Relaxed crystal structures

InAlSe3 (P61), relaxed in r2SCAN+rVV10:
{"group": "P6_1", "cell": {"a": 7.008, "c": 18.724}, "sites": [["In", "6a", 0.0043, 0.3356, 0], ["Al", "6a", 0.0166, 0.3305, 0.6376], ["Se", "6a", 0.0129, 0.7193, 0.0093], ["Se", "6a", 0.0243, 0.6469, 0.3495], ["Se", "6a", 0.0455, 0.3678, 0.1519]]}

AgAlSnSe4 (I-4), relaxed in r2SCAN+rVV10:
{"group": "I-4", "cell": {"a": 5.907, "c": 10.712}, "sites": [["Ag", "2a", 0, 0, 0], ["Al", "2c", 0, 0.5, 0.25], ["Sn", "2b", 0, 0, 0.5], ["Se", "8g", 0.2465, 0.2402, 0.3563]]}

ZnAlAsS (R3m), relaxed in r2SCAN+rVV10:
{"group": "R3m", "cell": {"a": 3.92, "c": 19.009}, "sites": [["Zn", "3a", 0, 0, 0], ["Al", "3a", 0, 0, 0.4971], ["As", "3a", 0, 0, 0.8733], ["S", "3a", 0, 0, 0.3759]]}

ZnAlAsS (Pmn21), relaxed in r2SCAN+rVV10:
{"group": "Pmn2_1", "cell": {"a": 3.922, "b": 7.772, "c": 5.507}, "sites": [["Zn", "2a", 0, 0.127, 0], ["Al", "2a", 0, 0.6299, -0.0263], ["As", "2a", 0, 0.3697, 0.7291], ["S", "2a", 0, 0.8802, 0.7475]]}

LiAlSe2 (I-42d), relaxed in r2SCAN+rVV10:
{"group": "I-42d", "cell": {"a": 5.84, "c": 10.73}, "sites": [["Li", "4a", 0, 0, 0], ["Al", "4b", 0, 0, 0.5], ["Se", "8d", 0.2713, 0.25, 0.125]]}
